Relaxed point defects in TaPd6In (P4/mmm)

Each is one defect in a periodic cell, named by the atoms that it adds and removes. Nearby atoms may have rearranged, and its site needn't be the most stable one. Unless it was free, the lattice is the bulk crystal's, which may come from another functional.

One interstitial He atom (HeIn2Pd12Ta2), relaxed in r2SCAN with the lattice free:
17
Lattice="-4.0575 -4.0164 -0.0836 -0.0064 8.035 0.1726 -0.0129 19.9118 -7.6432" pbc="T T T"
Pd -2.069 17.95 -7.619
Ta -0.179 19.869 -7.596
Pd -2.355 21.976 -7.532
Ta -0.187 24.102 -7.41
Pd -2.249 15.922 -5.803
Pd -0.181 21.908 -5.846
Pd -2.167 19.939 -5.727
Pd -0.179 17.948 -5.63
Pd -0.168 15.681 -4.013
In -2.264 9.89 -3.878
In -2.145 13.911 -3.79
Pd -0.176 11.882 -3.673
He -0.185 8.904 -2.687
Pd -0.174 6.061 -1.794
Pd -2.176 4.084 -1.72
Pd -2.234 8.102 -1.623
Pd -0.177 10.271 -1.281
